Relaxed structures: P63/mmc GaS(0001) on C2/m MnPS3(001)

3 cells of GaS(0001) on 1 of MnPS3(001), with [01-10] along [1-10]; the film is strained by −2.8% and −2.8% in the plane and +1.8% along its normal. The learned potential PET-MAD placed the film on the substrate, for up to three pairs of terminations. DFT then relaxed up to 6 Å on each side of the interface, with the rest of the substrate held and the rest of the film rigid, and the same atoms of each slab alone.

The interface (18 Ga, 6 Mn, 6 P and 36 S atoms), relaxed in r2SCAN+rVV10:
66
Lattice="3.0137 -5.2192 0 6.0274 0 0 0 0 53.76" pbc="T T F"
S 3.032 -3.523 6.964
S 6.046 -1.696 6.964
S 3.108 0 6.972
P 5.069 0 7.484
Mn 5.066 -3.475 8.581
Mn 2.052 -1.744 8.581
P 5.063 0 9.678
S 7.1 -3.523 10.198
S 4.086 -1.696 10.198
S 0.997 0 10.19
S 5.019 -3.523 13.461
S 2.006 -1.696 13.461
S 5.095 0 13.469
P 1.029 0 13.981
Mn 7.054 -3.475 15.078
Mn 4.04 -1.744 15.078
P 1.023 0 16.175
S 3.06 -3.523 16.695
S 6.074 -1.696 16.695
S 2.985 0 16.687
S 7.009 -3.519 19.953
S 3.995 -1.7 19.952
S 1.05 0 19.962
P 3.016 0 20.472
Mn 3.013 -3.476 21.573
Mn 6.026 -1.744 21.573
P 3.014 0 22.67
S 5.046 -3.519 23.189
S 2.032 -1.7 23.189
S 4.978 0 23.186
S 7.038 -3.486 26.375
S 4.025 -1.748 26.374
S 1.01 -0.008 26.375
Ga 5.029 -3.487 27.493
Ga 2.016 -1.747 27.494
Ga 5.028 -0.007 27.494
Ga 5.034 -3.489 29.927
Ga 2.021 -1.75 29.927
Ga 5.034 -0.01 29.927
S 7.043 -3.489 31.046
S 4.029 -1.75 31.046
S 1.016 -0.01 31.046
S 5.027 -3.487 34.244
S 2.013 -1.748 34.244
S 5.027 -0.008 34.244
Ga 7.037 -3.487 35.361
Ga 4.023 -1.747 35.361
Ga 1.009 -0.007 35.361
Ga 7.045 -3.489 37.797
Ga 4.031 -1.749 37.797
Ga 1.017 -0.009 37.797
S 5.036 -3.488 38.917
S 2.022 -1.749 38.917
S 5.036 -0.009 38.917
S 7.041 -3.489 42.121
S 4.028 -1.75 42.121
S 1.014 -0.01 42.121
Ga 5.033 -3.49 43.237
Ga 2.02 -1.75 43.237
Ga 5.033 -0.01 43.237
Ga 5.024 -3.491 45.676
Ga 2.01 -1.751 45.676
Ga 5.024 -0.011 45.676
S 7.033 -3.49 46.797
S 4.019 -1.75 46.797
S 1.006 -0.011 46.797

The strained slab of P63/mmc GaS(0001) alone (18 Ga and 18 S atoms), relaxed in r2SCAN+rVV10:
36
Lattice="3.0137 -5.2192 0 6.0274 0 0 0 0 33.6" pbc="T T F"
S 7.037 -3.491 6.586
S 4.024 -1.752 6.585
S 1.009 -0.011 6.585
Ga 5.027 -3.491 7.708
Ga 2.014 -1.751 7.705
Ga 5.028 -0.013 7.707
Ga 5.036 -3.491 10.147
Ga 2.022 -1.751 10.145
Ga 5.036 -0.011 10.146
S 7.045 -3.49 11.264
S 4.031 -1.75 11.264
S 1.017 -0.01 11.264
S 5.028 -3.488 14.462
S 2.014 -1.748 14.462
S 5.028 -0.009 14.462
Ga 7.038 -3.487 15.58
Ga 4.024 -1.748 15.58
Ga 1.011 -0.008 15.58
Ga 7.046 -3.489 18.015
Ga 4.032 -1.75 18.015
Ga 1.019 -0.01 18.015
S 5.038 -3.489 19.135
S 2.024 -1.749 19.135
S 5.038 -0.01 19.135
S 7.043 -3.49 22.339
S 4.029 -1.75 22.339
S 1.016 -0.01 22.339
Ga 5.035 -3.49 23.456
Ga 2.021 -1.751 23.456
Ga 5.035 -0.011 23.456
Ga 5.026 -3.491 25.894
Ga 2.012 -1.752 25.894
Ga 5.026 -0.012 25.894
S 7.035 -3.491 27.015
S 4.021 -1.751 27.015
S 1.007 -0.011 27.015
